Relaxed crystal structures

LaSbAs2 (Cm), relaxed in r2SCAN+rVV10:
{"group": "Cm", "cell": {"a": 11.553, "b": 4.108, "c": 4.435, "beta": 92.09}, "sites": [["La", "2a", 0, 0, 0], ["Sb", "2a", 0.231, 0, 0.5454], ["As", "2a", 0.4524, 0, 0.4963], ["As", "2a", 0.7191, 0, 0.9599]]}

Th3SbAs3 (R3c), relaxed in r2SCAN+rVV10:
{"group": "R3c", "cell": {"a": 12.676, "c": 7.903}, "sites": [["Th", "18b", 0.8277, 0.0466, 0.4167], ["Sb", "6a", 0, 0, 0.1588], ["As", "18b", 0.0624, 0.279, 0.282]]}

YThPaAs4 (I212121), relaxed in r2SCAN+rVV10:
{"group": "I2_12_12_1", "cell": {"a": 8.666, "b": 8.628, "c": 8.74}, "sites": [["Th", "4a", 0.3807, 0, 0.25], ["Y", "4b", 0.25, 0.3708, 0], ["Pa", "4c", 0, 0.25, 0.3721], ["As", "8d", 0.0735, 0.0756, 0.0821], ["As", "8d", 0.3206, 0.3286, 0.3327]]}

MoRuAs2 (P21), relaxed in r2SCAN+rVV10:
{"group": "P2_1", "cell": {"a": 5.119, "b": 4.799, "c": 5.05, "beta": 91.11}, "sites": [["Mo", "2a", 0.1144, 0.135, 0.8559], ["Ru", "2a", 0.3895, 0.8951, 0.3484], ["As", "2a", 0.8153, 0.8423, 0.5838], ["As", "2a", 0.6829, 0.1709, 0.0817]]}

Ca3LaAs3 (R3c), relaxed in r2SCAN+rVV10:
{"group": "R3c", "cell": {"a": 12.703, "c": 7.84}, "sites": [["As", "18b", 0.8333, 0.0423, 0.4167], ["La", "6a", 0, 0, 0.1329], ["Ca", "18b", 0.0766, 0.2919, 0.2903]]}

Th3SbAs3 (P213), relaxed in r2SCAN+rVV10:
{"group": "P2_13", "cell": {"a": 9.025}, "sites": [["Th", "12b", 0.382, 0.0012, 0.2439], ["Sb", "4a", 0.0789, 0.0789, 0.0789], ["As", "4a", 0.5814, 0.5814, 0.5814], ["As", "4a", 0.3265, 0.3265, 0.3265], ["As", "4a", 0.826, 0.826, 0.826]]}

Hf3Ni3As4 (I-43d), relaxed in r2SCAN+rVV10:
{"group": "I-43d", "cell": {"a": 8.54}, "sites": [["Hf", "12a", 0.375, 0, 0.25], ["Ni", "12b", 0.875, 0, 0.25], ["As", "16c", 0.0807, 0.0807, 0.0807]]}

Re3SiAs6 (I4/mmm), relaxed in r2SCAN+rVV10:
{"group": "I4/mmm", "cell": {"a": 8.698, "c": 8.708}, "sites": [["Re", "8i", 0.339, 0, 0], ["Re", "4e", 0, 0, 0.3399], ["Si", "4d", 0, 0.5, 0.25], ["As", "8j", 0.2467, 0.5, 0], ["As", "16m", 0.1662, 0.1662, 0.1661]]}

Th3As4 (I-43d), no spin, relaxed in r2SCAN+rVV10:
{"group": "I-43d", "cell": {"a": 8.875}, "sites": [["Th", "12a", 0.375, 0, 0.25], ["As", "16c", 0.0782, 0.0782, 0.0782]]}

LaTh2As3Te (P212121), relaxed in r2SCAN+rVV10:
{"group": "P2_12_12_1", "cell": {"a": 9.063, "b": 9.125, "c": 9.078}, "sites": [["La", "4a", 0.3837, 0.0013, 0.242], ["Th", "4a", 0.2408, 0.3829, 0.0013], ["Th", "4a", 0.002, 0.2407, 0.389], ["Te", "4a", 0.0755, 0.0779, 0.0792], ["As", "4a", 0.5758, 0.5828, 0.5845], ["As", "4a", 0.3203, 0.3275, 0.3263], ["As", "4a", 0.821, 0.8291, 0.8274]]}

Th3SbAs3 (P213), relaxed in HSEsol:
{"group": "P2_13", "cell": {"a": 8.937}, "sites": [["Th", "12b", 0.382, 0.001, 0.2441], ["Sb", "4a", 0.0797, 0.0797, 0.0797], ["As", "4a", 0.5836, 0.5836, 0.5836], ["As", "4a", 0.3276, 0.3276, 0.3276], ["As", "4a", 0.8273, 0.8273, 0.8273]]}

Th3SbAs3 (P-4), relaxed in r2SCAN+rVV10:
{"group": "P-4", "cell": {"a": 9.018, "c": 9.027}, "sites": [["Th", "1a", 0, 0, 0], ["Th", "1d", 0.5, 0.5, 0.5], ["Th", "2g", 0, 0.5, 0.2628], ["Th", "4h", 0.6248, 0.2644, 0.1357], ["Th", "4h", 0.126, 0.7531, 0.617], ["Sb", "4h", 0.0771, 0.6664, 0.9521], ["As", "4h", 0.9234, 0.1708, 0.2973], ["As", "4h", 0.4175, 0.6758, 0.7923], ["As", "4h", 0.5769, 0.1727, 0.4515]]}

Th3SbAs3 (P4/nmm), relaxed in r2SCAN+rVV10:
{"group": "P4/nmm", "origin": 2, "cell": {"a": 4.236, "c": 20.976}, "sites": [["Sb", "2a", 0.75, 0.25, 0], ["Th", "2c", 0.25, 0.25, 0.125], ["As", "2c", 0.25, 0.25, 0.2805], ["Th", "2c", 0.25, 0.25, 0.4293], ["As", "2c", 0.25, 0.25, 0.5713], ["Th", "2c", 0.25, 0.25, 0.7126], ["As", "2c", 0.25, 0.25, 0.8501]]}
